Relaxed structures from a DFT study of Ag at the Σ27 (115)[1-10] symmetric tilt grain boundary in fcc Cu

They can include metastable forms and reference structures, such as a clean host or a free molecule. Learned potentials proposed many of the starting structures, and made any amorphous part.

A periodic cell (AgCu215), relaxed in r2SCAN with the first 30 atoms held:
216
Lattice="7.5851 0 0 0 13.1378 0 0 0 24.9664" pbc="T T T"
Cu 0 7.559 0.283
Cu 2.528 7.559 0.283
Cu 5.057 7.559 0.283
Cu 1.264 2.945 0.716
Cu 3.793 2.945 0.716
Cu 6.321 2.945 0.716
Cu 1.264 5.498 1.005
Cu 3.793 5.498 1.005
Cu 6.321 5.498 1.005
Cu 0 10.713 0.956
Cu 2.528 10.713 0.956
Cu 5.057 10.713 0.956
Cu 1.264 12.79 1.396
Cu 3.793 12.79 1.396
Cu 6.321 12.79 1.396
Cu 1.264 6.221 23.57
Cu 3.793 6.221 23.57
Cu 6.321 6.221 23.57
Cu 0 4.144 24.01
Cu 2.528 4.144 24.01
Cu 5.057 4.144 24.01
Cu 1.264 12.067 23.961
Cu 3.793 12.067 23.961
Cu 6.321 12.067 23.961
Cu 1.264 9.514 24.25
Cu 3.793 9.514 24.25
Cu 6.321 9.514 24.25
Cu 0 0.99 24.683
Cu 2.528 0.99 24.683
Cu 5.057 0.99 24.683
Cu 1.261 8.727 2.012
Cu 3.79 8.727 2.012
Cu 6.319 8.727 2.012
Cu 0.003 1.592 2.288
Cu 2.532 1.592 2.288
Cu 5.06 1.592 2.288
Cu 2.526 4.089 2.631
Cu 5.055 4.089 2.631
Cu 7.583 4.089 2.631
Cu 2.522 6.681 2.989
Cu 5.051 6.681 2.989
Cu 7.579 6.682 2.99
Cu 1.263 10.979 3.095
Cu 3.791 10.979 3.095
Cu 6.32 10.979 3.094
Cu 1.267 0.137 3.819
Cu 3.795 0.137 3.819
Cu 6.324 0.137 3.819
Cu 2.522 9.127 4.129
Cu 5.051 9.126 4.129
Cu 7.579 9.127 4.131
Cu 1.262 2.549 4.235
Cu 3.791 2.549 4.235
Cu 6.319 2.549 4.235
Cu 1.257 4.982 4.596
Cu 3.785 4.983 4.597
Cu 6.314 4.983 4.596
Cu 1.252 7.336 5.219
Cu 3.78 7.336 5.218
Cu 6.308 7.336 5.219
Cu 2.525 11.643 5.175
Cu 5.054 11.643 5.175
Cu 7.582 11.643 5.175
Cu 2.524 0.923 5.811
Cu 5.053 0.923 5.811
Cu 7.581 0.921 5.813
Cu 2.519 3.31 6.24
Cu 5.047 3.31 6.24
Cu 7.576 3.308 6.24
Cu 1.254 9.834 6.172
Cu 3.783 9.833 6.167
Cu 6.311 9.834 6.172
Cu 2.513 5.69 6.665
Cu 5.04 5.69 6.665
Cu 7.569 5.687 6.664
Cu 3.785 12.415 7.248
Cu 2.512 8.093 7.299
Cu 5.038 8.093 7.299
Cu 7.568 8.091 7.297
Cu 1.258 12.409 7.251
Cu 6.313 12.409 7.251
Cu 1.253 1.64 7.87
Cu 3.781 1.643 7.868
Cu 6.309 1.64 7.87
Cu 3.775 4.073 8.249
Cu 2.523 10.555 8.205
Cu 5.035 10.555 8.205
Cu 7.572 10.554 8.212
Cu 1.246 4.067 8.251
Cu 6.303 4.067 8.251
Cu 1.24 6.468 8.668
Cu 3.769 6.475 8.67
Cu 6.297 6.467 8.668
Cu 1.245 8.757 9.369
Cu 3.773 8.771 9.376
Cu 6.302 8.757 9.369
Cu 7.573 13.102 9.438
Cu 2.516 13.102 9.455
Cu 5.044 13.102 9.455
Cu 2.514 2.53 9.842
Cu 5.036 2.53 9.843
Cu 7.568 2.524 9.85
Cu 2.503 5.029 10.21
Cu 5.03 5.029 10.21
Cu 7.56 5.028 10.209
Cu 1.288 11.032 10.282
Cu 6.265 11.031 10.282
Cu 3.776 11.056 10.338
Cu 1.245 6.987 11.101
Cu 3.773 6.987 11.097
Cu 6.302 6.987 11.101
Cu 1.278 1.137 11.483
Cu 3.777 1.08 11.469
Cu 6.276 1.137 11.483
Cu 2.505 9.093 11.495
Cu 5.036 9.093 11.495
Cu 7.563 9.099 11.495
Cu 3.768 3.642 11.763
Cu 1.239 3.656 11.771
Cu 6.296 3.656 11.771
Cu 2.551 12.108 12.186
Cu 5 12.107 12.186
Ag 7.568 12.104 12.163
Cu 2.514 5.603 12.756
Cu 5.036 5.603 12.757
Cu 7.568 5.603 12.756
Cu 1.258 10.112 13.292
Cu 6.279 10.114 13.291
Cu 3.768 10.166 13.252
Cu 7.561 2.448 13.446
Cu 2.507 2.463 13.449
Cu 5.03 2.462 13.448
Cu 1.251 7.626 13.522
Cu 6.307 7.628 13.521
Cu 3.779 7.651 13.505
Cu 1.273 0.387 13.908
Cu 3.772 0.365 13.865
Cu 6.272 0.386 13.907
Cu 1.247 4.454 14.52
Cu 3.775 4.453 14.523
Cu 6.304 4.453 14.52
Cu 2.501 11.562 14.78
Cu 5.03 11.562 14.781
Cu 7.558 11.553 14.809
Cu 2.519 9.043 15.168
Cu 5.034 9.043 15.168
Cu 7.569 9.036 15.172
Cu 2.52 6.474 15.519
Cu 5.044 6.474 15.519
Cu 7.574 6.47 15.524
Cu 1.241 2.193 15.583
Cu 3.77 2.184 15.573
Cu 6.299 2.193 15.583
Cu 1.237 13.027 16.314
Cu 3.764 13.027 16.3
Cu 6.291 13.027 16.314
Cu 2.515 4.018 16.66
Cu 5.04 4.018 16.66
Cu 7.57 4.02 16.661
Cu 1.25 10.612 16.738
Cu 3.775 10.617 16.735
Cu 6.299 10.612 16.739
Cu 1.256 8.174 17.125
Cu 3.783 8.177 17.127
Cu 6.31 8.174 17.125
Cu 2.51 1.527 17.655
Cu 5.034 1.527 17.655
Cu 7.565 1.527 17.657
Cu 1.259 5.814 17.741
Cu 3.786 5.815 17.74
Cu 6.314 5.814 17.741
Cu 5.036 12.25 18.306
Cu 7.566 12.248 18.307
Cu 2.511 12.25 18.306
Cu 1.254 3.295 18.727
Cu 3.782 3.296 18.728
Cu 6.309 3.295 18.727
Cu 2.519 9.865 18.741
Cu 5.046 9.865 18.742
Cu 7.575 9.863 18.74
Cu 2.527 7.475 19.174
Cu 5.055 7.476 19.174
Cu 7.584 7.474 19.172
Cu 1.25 0.769 19.735
Cu 3.778 0.77 19.736
Cu 6.306 0.769 19.735
Cu 2.527 5.058 19.812
Cu 5.055 5.058 19.812
Cu 7.583 5.057 19.811
Cu 1.255 11.548 20.369
Cu 3.783 11.549 20.371
Cu 6.311 11.548 20.369
Cu 1.262 9.111 20.74
Cu 3.79 9.111 20.741
Cu 6.319 9.111 20.74
Cu 2.521 2.574 20.794
Cu 5.05 2.574 20.795
Cu 7.578 2.574 20.794
Cu 1.27 6.697 21.159
Cu 3.799 6.697 21.159
Cu 6.328 6.697 21.159
Cu 1.263 4.402 21.883
Cu 3.792 4.402 21.883
Cu 6.32 4.401 21.883
Cu 2.521 0.108 21.965
Cu 5.05 0.108 21.965
Cu 7.578 0.108 21.965
Cu 2.525 10.657 22.335
Cu 5.054 10.657 22.335
Cu 7.582 10.657 22.334
Cu 0.004 8.16 22.682
Cu 2.533 8.16 22.682
Cu 5.061 8.16 22.682
Cu 1.261 2.147 22.931
Cu 3.79 2.147 22.932
Cu 6.318 2.147 22.931

A periodic cell (AgCu215), relaxed in r2SCAN with the first 30 atoms held:
216
Lattice="7.5851 0 0 0 13.1378 0 0 0 24.9664" pbc="T T T"
Cu 0 7.559 0.283
Cu 2.528 7.559 0.283
Cu 5.057 7.559 0.283
Cu 1.264 2.945 0.716
Cu 3.793 2.945 0.716
Cu 6.321 2.945 0.716
Cu 1.264 5.498 1.005
Cu 3.793 5.498 1.005
Cu 6.321 5.498 1.005
Cu 0 10.713 0.956
Cu 2.528 10.713 0.956
Cu 5.057 10.713 0.956
Cu 1.264 12.79 1.396
Cu 3.793 12.79 1.396
Cu 6.321 12.79 1.396
Cu 1.264 6.221 23.57
Cu 3.793 6.221 23.57
Cu 6.321 6.221 23.57
Cu 0 4.144 24.01
Cu 2.528 4.144 24.01
Cu 5.057 4.144 24.01
Cu 1.264 12.067 23.961
Cu 3.793 12.067 23.961
Cu 6.321 12.067 23.961
Cu 1.264 9.514 24.25
Cu 3.793 9.514 24.25
Cu 6.321 9.514 24.25
Cu 0 0.99 24.683
Cu 2.528 0.99 24.683
Cu 5.057 0.99 24.683
Cu 1.262 8.739 2.003
Cu 3.789 8.739 2.002
Cu 6.319 8.739 2.002
Cu 0.003 1.605 2.284
Cu 2.531 1.605 2.284
Cu 5.06 1.605 2.284
Cu 2.527 4.112 2.632
Cu 5.055 4.112 2.632
Cu 7.584 4.112 2.632
Cu 2.522 6.701 2.982
Cu 5.051 6.701 2.98
Cu 7.579 6.701 2.982
Cu 1.264 10.996 3.089
Cu 3.791 10.996 3.089
Cu 6.321 10.996 3.089
Cu 1.266 0.163 3.805
Cu 3.794 0.164 3.805
Cu 6.323 0.163 3.805
Cu 2.522 9.145 4.113
Cu 5.051 9.145 4.11
Cu 7.581 9.145 4.113
Cu 1.263 2.595 4.22
Cu 3.791 2.596 4.22
Cu 6.32 2.596 4.22
Cu 1.257 5.028 4.603
Cu 3.786 5.028 4.602
Cu 6.313 5.028 4.602
Cu 5.054 11.679 5.149
Cu 1.252 7.37 5.216
Cu 3.781 7.371 5.213
Cu 6.307 7.371 5.213
Cu 2.526 11.678 5.152
Cu 7.583 11.678 5.152
Cu 2.524 1.001 5.763
Cu 5.053 1.005 5.761
Cu 7.581 1.002 5.763
Cu 1.255 9.87 6.146
Cu 3.785 9.869 6.138
Cu 6.31 9.869 6.138
Cu 2.519 3.394 6.228
Cu 5.048 3.397 6.227
Cu 7.576 3.394 6.228
Cu 2.517 5.754 6.694
Cu 5.04 5.759 6.699
Cu 7.564 5.754 6.693
Cu 1.257 12.507 7.167
Cu 3.788 12.509 7.165
Cu 6.31 12.51 7.164
Cu 2.518 8.144 7.282
Cu 5.04 8.144 7.288
Cu 7.562 8.144 7.282
Cu 1.252 1.765 7.797
Cu 3.781 1.769 7.796
Cu 6.309 1.769 7.796
Cu 2.525 10.68 8.142
Cu 5.043 10.666 8.143
Cu 7.562 10.68 8.141
Cu 1.246 4.155 8.281
Cu 3.777 4.159 8.279
Cu 6.3 4.159 8.279
Cu 1.24 6.558 8.692
Cu 3.768 6.564 8.732
Cu 6.297 6.565 8.731
Cu 2.517 0.112 9.268
Cu 5.043 0.114 9.266
Cu 7.568 0.112 9.267
Cu 1.246 8.939 9.267
Cu 3.776 8.895 9.31
Cu 6.302 8.895 9.309
Cu 2.51 2.546 9.845
Cu 5.038 2.55 9.842
Cu 7.567 2.546 9.845
Cu 2.517 5.083 10.249
Cu 7.546 5.084 10.249
Cu 1.247 11.345 10.196
Cu 3.786 11.334 10.201
Cu 6.294 11.334 10.201
Cu 5.031 5.105 10.262
Ag 1.251 7.235 11.223
Cu 3.831 7.182 11.178
Cu 6.255 7.182 11.178
Cu 5.036 9.399 11.336
Cu 2.533 9.493 11.305
Cu 7.539 9.49 11.305
Cu 1.247 0.917 11.398
Cu 3.776 0.914 11.397
Cu 6.303 0.915 11.398
Cu 1.24 3.593 11.741
Cu 3.774 3.581 11.741
Cu 6.292 3.581 11.741
Cu 2.51 11.912 12.246
Cu 5.041 11.905 12.247
Cu 7.572 11.911 12.247
Cu 2.538 5.521 12.732
Cu 7.543 5.521 12.731
Cu 5.041 5.555 12.713
Cu 1.242 9.875 13.314
Cu 3.77 9.925 13.322
Cu 6.298 9.925 13.322
Cu 2.505 2.331 13.366
Cu 5.034 2.321 13.367
Cu 7.562 2.331 13.366
Cu 3.772 7.447 13.682
Cu 6.311 7.447 13.682
Cu 3.773 0.247 13.823
Cu 6.305 0.247 13.823
Cu 1.246 0.253 13.823
Cu 1.248 7.371 13.815
Cu 1.248 4.376 14.482
Cu 3.784 4.36 14.479
Cu 6.298 4.359 14.479
Cu 2.498 11.436 14.758
Cu 5.032 11.443 14.767
Cu 7.566 11.436 14.759
Cu 2.519 8.937 15.242
Cu 5.041 8.934 15.233
Cu 7.563 8.937 15.243
Cu 1.241 2.105 15.504
Cu 3.77 2.099 15.505
Cu 6.298 2.099 15.505
Cu 5.046 6.34 15.624
Cu 2.534 6.323 15.661
Cu 7.556 6.322 15.662
Cu 1.238 12.947 16.256
Cu 3.764 12.946 16.257
Cu 6.296 12.945 16.257
Cu 2.515 3.919 16.641
Cu 5.043 3.923 16.638
Cu 7.57 3.919 16.641
Cu 1.248 10.544 16.742
Cu 3.776 10.544 16.743
Cu 6.304 10.544 16.742
Cu 1.255 8.086 17.176
Cu 3.786 8.089 17.18
Cu 6.308 8.089 17.18
Cu 2.509 1.468 17.597
Cu 5.037 1.467 17.596
Cu 7.566 1.468 17.597
Cu 1.258 5.702 17.8
Cu 3.79 5.705 17.799
Cu 6.311 5.705 17.801
Cu 2.511 12.2 18.277
Cu 5.039 12.201 18.276
Cu 7.568 12.2 18.277
Cu 1.254 3.221 18.725
Cu 3.783 3.222 18.724
Cu 6.31 3.222 18.724
Cu 2.52 9.81 18.746
Cu 5.048 9.811 18.747
Cu 7.577 9.81 18.746
Cu 2.526 7.41 19.202
Cu 5.055 7.411 19.206
Cu 7.584 7.41 19.202
Cu 1.25 0.735 19.696
Cu 3.778 0.735 19.696
Cu 6.306 0.735 19.696
Cu 2.527 4.984 19.846
Cu 5.055 4.984 19.849
Cu 7.583 4.984 19.847
Cu 1.255 11.517 20.351
Cu 3.784 11.517 20.351
Cu 6.312 11.517 20.351
Cu 1.263 9.079 20.745
Cu 3.791 9.079 20.746
Cu 6.32 9.079 20.745
Cu 2.522 2.525 20.8
Cu 5.05 2.525 20.799
Cu 7.578 2.525 20.799
Cu 1.27 6.657 21.174
Cu 3.798 6.657 21.175
Cu 6.328 6.657 21.175
Cu 2.521 0.086 21.944
Cu 5.05 0.086 21.943
Cu 7.578 0.086 21.943
Cu 1.264 4.363 21.899
Cu 3.792 4.362 21.9
Cu 6.321 4.362 21.9
Cu 2.526 10.649 22.33
Cu 5.054 10.649 22.33
Cu 7.583 10.649 22.33
Cu 0.005 8.151 22.684
Cu 2.533 8.151 22.684
Cu 5.061 8.151 22.684
Cu 1.261 2.122 22.934
Cu 3.79 2.122 22.934
Cu 6.318 2.122 22.934

A periodic cell (AgCu215), relaxed in r2SCAN with the first 30 atoms held:
216
Lattice="7.5851 0 0 0 13.1378 0 0 0 24.9664" pbc="T T T"
Cu 0 7.559 0.283
Cu 2.528 7.559 0.283
Cu 5.057 7.559 0.283
Cu 1.264 2.945 0.716
Cu 3.793 2.945 0.716
Cu 6.321 2.945 0.716
Cu 1.264 5.498 1.005
Cu 3.793 5.498 1.005
Cu 6.321 5.498 1.005
Cu 0 10.713 0.956
Cu 2.528 10.713 0.956
Cu 5.057 10.713 0.956
Cu 1.264 12.79 1.396
Cu 3.793 12.79 1.396
Cu 6.321 12.79 1.396
Cu 1.264 6.221 23.57
Cu 3.793 6.221 23.57
Cu 6.321 6.221 23.57
Cu 0 4.144 24.01
Cu 2.528 4.144 24.01
Cu 5.057 4.144 24.01
Cu 1.264 12.067 23.961
Cu 3.793 12.067 23.961
Cu 6.321 12.067 23.961
Cu 1.264 9.514 24.25
Cu 3.793 9.514 24.25
Cu 6.321 9.514 24.25
Cu 0 0.99 24.683
Cu 2.528 0.99 24.683
Cu 5.057 0.99 24.683
Cu 1.261 8.725 2.026
Cu 3.79 8.725 2.027
Cu 6.318 8.725 2.026
Cu 0.002 1.595 2.284
Cu 2.53 1.594 2.283
Cu 5.059 1.594 2.283
Cu 2.524 4.095 2.63
Cu 5.055 4.094 2.63
Cu 7.582 4.095 2.631
Cu 2.521 6.687 2.995
Cu 5.051 6.687 2.996
Cu 7.579 6.687 2.997
Cu 1.262 10.981 3.088
Cu 3.79 10.981 3.089
Cu 6.318 10.981 3.088
Cu 1.264 0.143 3.813
Cu 3.792 0.142 3.812
Cu 6.32 0.143 3.813
Cu 1.26 2.556 4.227
Cu 3.788 2.555 4.222
Cu 6.317 2.556 4.227
Cu 2.519 9.148 4.157
Cu 5.051 9.148 4.157
Cu 7.578 9.147 4.156
Cu 1.254 4.994 4.598
Cu 3.784 4.994 4.588
Cu 6.314 4.994 4.598
Cu 1.248 7.349 5.23
Cu 6.309 7.35 5.23
Cu 3.778 7.351 5.219
Cu 2.522 11.649 5.159
Cu 5.052 11.649 5.159
Cu 7.58 11.646 5.157
Cu 2.523 0.932 5.803
Cu 5.048 0.932 5.803
Cu 7.578 0.93 5.803
Cu 2.524 3.317 6.223
Cu 5.038 3.316 6.222
Cu 7.574 3.315 6.229
Cu 1.25 9.871 6.214
Cu 3.78 9.877 6.211
Cu 6.31 9.871 6.214
Cu 2.517 5.701 6.657
Cu 5.032 5.7 6.657
Cu 7.567 5.698 6.68
Cu 1.255 12.411 7.225
Cu 3.782 12.42 7.232
Cu 6.31 12.41 7.225
Cu 2.515 8.121 7.3
Cu 5.03 8.121 7.299
Cu 7.565 8.113 7.312
Cu 1.253 1.633 7.863
Cu 3.778 1.648 7.872
Cu 6.302 1.633 7.863
Cu 1.274 4.054 8.216
Cu 6.27 4.054 8.214
Cu 3.772 4.072 8.252
Cu 2.512 10.602 8.269
Cu 5.039 10.603 8.269
Cu 7.568 10.602 8.271
Cu 1.282 6.503 8.652
Cu 3.767 6.483 8.673
Cu 6.251 6.503 8.652
Cu 1.241 8.794 9.381
Cu 3.77 8.789 9.379
Cu 6.299 8.795 9.381
Cu 2.512 13.09 9.437
Cu 5.042 13.091 9.437
Cu 7.569 13.064 9.428
Cu 7.565 2.432 9.855
Cu 2.505 2.513 9.868
Cu 5.039 2.513 9.867
Cu 2.541 5.017 10.237
Cu 4.986 5.017 10.238
Ag 7.556 5.006 10.238
Cu 1.245 11.075 10.392
Cu 3.773 11.081 10.385
Cu 6.3 11.075 10.392
Cu 1.275 7.04 11.123
Cu 3.77 7.008 11.103
Cu 6.264 7.042 11.124
Cu 1.249 1.026 11.478
Cu 3.774 1.04 11.475
Cu 6.298 1.026 11.478
Cu 2.51 9.125 11.503
Cu 5.026 9.125 11.503
Cu 7.561 9.113 11.505
Cu 1.27 3.582 11.846
Cu 3.764 3.613 11.815
Cu 6.258 3.582 11.847
Cu 2.51 12.1 12.22
Cu 5.034 12.1 12.22
Cu 7.565 12.101 12.222
Cu 2.507 5.612 12.768
Cu 5.038 5.611 12.767
Cu 7.566 5.634 12.821
Cu 1.238 10.178 13.26
Cu 3.766 10.178 13.265
Cu 6.295 10.178 13.26
Cu 2.511 2.37 13.47
Cu 5.02 2.37 13.471
Cu 7.558 2.375 13.463
Cu 1.253 7.667 13.517
Cu 3.778 7.659 13.504
Cu 6.302 7.667 13.517
Cu 1.242 0.313 13.892
Cu 3.77 0.308 13.892
Cu 6.298 0.313 13.892
Cu 1.25 4.396 14.504
Cu 3.774 4.404 14.5
Cu 6.297 4.396 14.504
Cu 2.499 11.537 14.816
Cu 5.03 11.537 14.816
Cu 7.557 11.538 14.814
Cu 2.513 9.041 15.162
Cu 5.038 9.041 15.162
Cu 7.568 9.044 15.162
Cu 2.517 6.447 15.49
Cu 5.044 6.448 15.49
Cu 7.573 6.447 15.491
Cu 1.24 2.151 15.589
Cu 3.768 2.152 15.594
Cu 6.297 2.151 15.589
Cu 1.235 13.005 16.327
Cu 3.763 13.004 16.327
Cu 6.292 13.005 16.327
Cu 2.512 3.998 16.649
Cu 5.04 3.998 16.649
Cu 7.569 3.997 16.648
Cu 1.245 10.592 16.754
Cu 3.773 10.593 16.754
Cu 6.301 10.593 16.753
Cu 1.253 8.152 17.11
Cu 3.782 8.152 17.11
Cu 6.31 8.152 17.109
Cu 2.506 1.51 17.67
Cu 5.035 1.51 17.67
Cu 7.563 1.51 17.669
Cu 1.257 5.796 17.726
Cu 3.785 5.796 17.726
Cu 6.313 5.796 17.726
Cu 2.508 12.233 18.321
Cu 5.037 12.233 18.321
Cu 7.565 12.233 18.321
Cu 1.252 3.289 18.721
Cu 3.78 3.288 18.722
Cu 6.309 3.289 18.721
Cu 2.517 9.846 18.747
Cu 5.046 9.846 18.747
Cu 7.574 9.846 18.747
Cu 2.525 7.46 19.164
Cu 5.054 7.46 19.163
Cu 7.582 7.46 19.163
Cu 1.248 0.759 19.747
Cu 3.777 0.758 19.747
Cu 6.305 0.759 19.747
Cu 2.526 5.05 19.807
Cu 5.054 5.05 19.808
Cu 7.582 5.05 19.807
Cu 1.254 11.537 20.378
Cu 3.782 11.537 20.378
Cu 6.31 11.537 20.378
Cu 1.261 9.101 20.743
Cu 3.789 9.101 20.743
Cu 6.318 9.101 20.743
Cu 2.521 2.572 20.791
Cu 5.049 2.572 20.791
Cu 7.577 2.572 20.791
Cu 1.269 6.691 21.156
Cu 3.798 6.691 21.156
Cu 6.326 6.691 21.156
Cu 1.263 4.399 21.882
Cu 3.791 4.398 21.882
Cu 6.319 4.399 21.882
Cu 2.521 0.103 21.97
Cu 5.049 0.103 21.97
Cu 7.577 0.103 21.97
Cu 2.525 10.651 22.34
Cu 5.053 10.651 22.339
Cu 7.582 10.651 22.339
Cu 0.004 8.155 22.684
Cu 2.532 8.155 22.684
Cu 5.06 8.155 22.684
Cu 1.262 2.145 22.93
Cu 3.79 2.144 22.93
Cu 6.318 2.144 22.93

A slab (AgCu215), relaxed in r2SCAN with the first 30 atoms held:
216
Lattice="7.5851 0 0 0 13.1378 0 0 0 37.52" pbc="T T F"
Cu 1.266 6.223 17.369
Cu 3.794 6.223 17.369
Cu 6.323 6.223 17.369
Cu 1.266 12.188 17.697
Cu 3.794 12.188 17.697
Cu 6.323 12.188 17.697
Cu 0.002 4.132 17.846
Cu 2.53 4.132 17.846
Cu 5.058 4.132 17.846
Cu 1.266 9.626 17.923
Cu 3.794 9.626 17.923
Cu 6.323 9.626 17.923
Cu 0.002 1.092 18.563
Cu 2.53 1.092 18.563
Cu 5.058 1.092 18.563
Cu 0.002 7.661 18.952
Cu 2.53 7.661 18.952
Cu 5.058 7.661 18.952
Cu 1.266 3.057 19.593
Cu 3.794 3.057 19.593
Cu 6.323 3.057 19.593
Cu 0.002 10.701 19.669
Cu 2.53 10.701 19.669
Cu 5.058 10.701 19.669
Cu 1.266 5.619 19.819
Cu 3.794 5.619 19.819
Cu 6.323 5.619 19.819
Cu 1.266 12.792 20.146
Cu 3.794 12.792 20.146
Cu 6.323 12.792 20.146
Cu 2.511 5.338 6.497
Cu 5.039 5.338 6.497
Cu 7.567 5.338 6.497
Cu 1.25 9.746 7.048
Cu 3.779 9.746 7.048
Cu 6.307 9.746 7.048
Cu 2.514 2.809 7.163
Cu 5.042 2.808 7.163
Cu 7.57 2.809 7.162
Cu 1.255 0.56 7.467
Cu 3.783 0.561 7.467
Cu 6.311 0.561 7.467
Cu 1.248 7.221 7.539
Cu 3.777 7.221 7.539
Cu 6.305 7.221 7.539
Cu 2.514 11.553 8.203
Cu 5.042 11.553 8.203
Cu 7.571 11.553 8.203
Cu 1.247 4.645 8.42
Cu 3.776 4.645 8.42
Cu 6.304 4.645 8.42
Cu 2.515 8.924 8.935
Cu 5.044 8.924 8.935
Cu 7.572 8.924 8.935
Cu 1.247 2.263 9.216
Cu 3.776 2.263 9.216
Cu 6.304 2.263 9.216
Cu 2.514 6.476 9.625
Cu 5.043 6.476 9.626
Cu 7.571 6.476 9.625
Cu 1.25 13.015 9.819
Cu 3.778 13.015 9.819
Cu 6.306 13.015 9.819
Cu 1.255 10.635 10.335
Cu 3.784 10.635 10.335
Cu 6.312 10.635 10.335
Cu 2.514 4.002 10.492
Cu 5.043 4.002 10.492
Cu 7.571 4.002 10.492
Cu 1.254 8.226 10.975
Cu 3.783 8.226 10.975
Cu 6.311 8.226 10.975
Cu 2.516 1.518 11.255
Cu 5.045 1.518 11.255
Cu 7.573 1.518 11.255
Cu 1.256 5.777 11.681
Cu 3.785 5.776 11.681
Cu 6.313 5.776 11.681
Cu 2.521 12.275 11.889
Cu 5.049 12.275 11.888
Cu 7.577 12.276 11.889
Cu 2.525 9.915 12.443
Cu 5.053 9.915 12.443
Cu 7.582 9.916 12.443
Cu 1.258 3.223 12.523
Cu 3.786 3.223 12.523
Cu 6.314 3.223 12.523
Cu 2.526 7.497 12.997
Cu 5.054 7.497 12.997
Cu 7.583 7.497 12.997
Cu 1.256 0.789 13.369
Cu 3.785 0.789 13.369
Cu 6.313 0.789 13.369
Cu 2.527 4.986 13.67
Cu 5.056 4.986 13.671
Cu 7.584 4.986 13.67
Cu 1.262 11.584 14.012
Cu 3.791 11.584 14.012
Cu 6.319 11.584 14.012
Cu 1.266 9.149 14.482
Cu 3.795 9.149 14.482
Cu 6.323 9.149 14.482
Cu 2.526 2.527 14.6
Cu 5.054 2.527 14.6
Cu 7.582 2.527 14.6
Cu 1.268 6.679 14.953
Cu 3.796 6.679 14.953
Cu 6.324 6.679 14.953
Cu 2.524 0.13 15.627
Cu 5.052 0.131 15.627
Cu 7.58 0.13 15.627
Cu 1.264 4.364 15.724
Cu 3.793 4.364 15.723
Cu 6.321 4.364 15.724
Cu 0.001 10.746 16.03
Cu 2.529 10.746 16.03
Cu 5.057 10.746 16.03
Cu 0.005 8.187 16.425
Cu 2.534 8.187 16.425
Cu 5.062 8.187 16.425
Cu 1.263 2.1 16.737
Cu 3.791 2.101 16.737
Cu 6.319 2.101 16.737
Cu 1.263 8.668 20.779
Cu 3.791 8.668 20.78
Cu 6.319 8.668 20.779
Cu 0.005 1.617 21.09
Cu 2.534 1.617 21.09
Cu 5.062 1.617 21.09
Cu 0.001 4.178 21.486
Cu 2.529 4.178 21.486
Cu 5.057 4.178 21.486
Cu 1.264 10.932 21.791
Cu 3.793 10.931 21.791
Cu 6.321 10.931 21.791
Cu 2.524 6.7 21.892
Cu 5.052 6.7 21.892
Cu 7.581 6.7 21.892
Cu 1.268 0.108 22.561
Cu 3.796 0.107 22.561
Cu 6.324 0.107 22.561
Cu 2.526 9.096 22.918
Cu 5.054 9.096 22.919
Cu 7.582 9.096 22.918
Cu 1.266 2.58 23.03
Cu 3.794 2.579 23.03
Cu 6.323 2.579 23.03
Cu 1.262 5.019 23.505
Cu 3.79 5.018 23.503
Cu 6.32 5.018 23.503
Cu 2.527 11.552 23.843
Cu 5.056 11.551 23.844
Cu 7.584 11.552 23.843
Cu 1.257 7.362 24.154
Cu 3.784 7.361 24.154
Cu 6.314 7.361 24.154
Cu 2.526 0.926 24.515
Cu 5.054 0.924 24.516
Cu 7.582 0.926 24.515
Cu 1.258 9.791 24.997
Cu 3.785 9.79 24.999
Cu 6.316 9.79 24.999
Cu 2.525 3.348 25.064
Cu 5.053 3.346 25.063
Cu 7.582 3.349 25.064
Cu 2.519 5.711 25.632
Cu 5.049 5.709 25.624
Cu 7.578 5.711 25.632
Cu 1.256 12.34 25.832
Cu 3.783 12.341 25.832
Cu 6.314 12.34 25.832
Cu 2.513 8.089 26.279
Cu 5.045 8.088 26.271
Cu 7.577 8.089 26.28
Cu 1.254 1.658 26.533
Cu 3.783 1.658 26.533
Cu 6.311 1.657 26.533
Cu 2.511 10.569 27.033
Cu 5.042 10.572 27.029
Cu 7.573 10.569 27.033
Cu 1.255 4.065 27.168
Cu 3.786 4.065 27.165
Cu 6.309 4.064 27.165
Cu 1.251 6.443 27.717
Cu 3.779 6.443 27.701
Cu 6.307 6.443 27.701
Cu 2.513 13.051 27.882
Cu 5.042 13.053 27.88
Cu 7.571 13.051 27.882
Cu 1.247 8.833 28.336
Cu 3.772 8.838 28.313
Cu 6.306 8.838 28.313
Cu 2.515 2.356 28.574
Cu 5.043 2.361 28.573
Cu 7.57 2.356 28.574
Cu 1.247 11.233 29.1
Cu 3.778 11.235 29.095
Cu 6.302 11.235 29.095
Cu 2.534 4.922 29.277
Cu 7.548 4.922 29.277
Cu 5.041 4.961 29.309
Cu 1.248 0.662 29.971
Cu 3.779 0.653 29.969
Cu 6.302 0.653 29.969
Cu 3.83 7.129 30.048
Cu 6.252 7.129 30.048
Ag 1.247 7.066 30.315
Cu 2.533 9.447 30.376
Cu 5.04 9.397 30.36
Cu 7.547 9.446 30.375
Cu 1.25 3.167 30.475
Cu 3.781 3.15 30.481
Cu 6.303 3.15 30.481
Cu 2.51 11.934 31.027
Cu 5.038 11.912 31.027
Cu 7.568 11.933 31.026
